Relaxed structures from a DFT study of a free-standing (100) film of 6 cation layers cut from non-polar orthorhombic (Pbcn) HfO2; indexed on a 4.9 × 5.7 × 5.2 Å cell, at -1.5% biaxial strain, bare

They can include metastable forms, forms that only their symmetry keeps from distorting, and reference structures, such as a clean host or a free molecule. Many lattices were held, and may come from another functional. Learned potentials proposed many of the starting structures, and made any amorphous part.

A bulk crystal (HfO2), relaxed in r2SCAN+rVV10 with the lattice of the film's plane held:
{"group": "Pbcn", "cell": {"a": 4.976, "b": 5.623, "c": 5.126}, "sites": [["Hf", "4c", 0, 0.1877, 0.25], ["O", "8d", 0.2268, 0.0989, 0.9273]]}

A film (12 Hf and 24 O atoms), relaxed in r2SCAN+rVV10:
36
Lattice="5.1264 0 0 0 5.6226 0 0 0 28.5" pbc="T T F"
O 0.454 0.58 7.013
O 3.017 5.049 7.012
Hf 3.984 0.841 8.054
Hf 1.42 4.787 8.054
O 2.233 0.506 9.285
O 4.729 2.314 9.32
O 2.166 3.314 9.319
O 4.796 5.122 9.285
Hf 1.208 1.792 10.508
Hf 3.771 3.836 10.508
O 2.895 2.239 11.626
O 0.331 3.389 11.625
O 0.349 0.595 11.908
O 2.912 5.033 11.908
Hf 3.791 1.048 13.01
Hf 1.228 4.581 13.01
O 2.144 0.551 14.15
O 4.708 5.078 14.15
O 4.708 2.267 14.35
O 2.145 3.362 14.35
Hf 1.228 1.77 15.49
Hf 3.792 3.859 15.49
O 2.913 2.222 16.592
O 0.349 3.407 16.592
O 0.332 0.578 16.875
O 2.895 5.051 16.875
Hf 3.771 1.025 17.992
Hf 1.208 4.604 17.992
O 2.167 0.503 19.181
O 4.797 2.312 19.215
O 2.234 3.317 19.215
O 4.73 5.126 19.181
Hf 1.421 1.976 20.446
Hf 3.984 3.653 20.446
O 3.017 2.238 21.488
O 0.454 3.391 21.488

A film (12 Hf and 24 O atoms), relaxed in r2SCAN+rVV10:
36
Lattice="5.1264 0 0 0 5.6226 0 0 0 28.6" pbc="T T F"
O 0.062 5.467 7.01
O 4.632 2.699 7.122
Hf 4.095 1.058 8.105
Hf 0.616 3.96 8.131
O 2.255 0.694 8.93
O 2.204 3.373 9.431
O 4.748 5.102 9.462
O 4.883 2.303 9.55
Hf 1.411 1.61 10.529
Hf 3.786 3.826 10.706
O 2.926 2.232 11.749
O 0.371 3.334 11.779
O 2.88 5.133 11.924
O 0.382 0.562 11.975
Hf 3.88 1.068 13.121
Hf 1.258 4.563 13.087
O 2.21 0.563 14.242
O 4.743 5.071 14.218
O 2.218 3.377 14.444
O 4.772 2.269 14.474
Hf 1.313 1.782 15.583
Hf 3.854 3.873 15.6
O 2.981 2.248 16.702
O 0.423 3.43 16.689
O 0.4 0.594 16.967
O 2.965 5.076 16.975
Hf 3.847 1.045 18.094
Hf 1.278 4.624 18.09
O 2.237 0.529 19.276
O 4.871 2.338 19.312
O 2.306 3.347 19.32
O 4.803 5.15 19.284
Hf 1.494 1.999 20.545
Hf 4.058 3.674 20.548
O 3.093 2.255 21.585
O 0.527 3.41 21.59
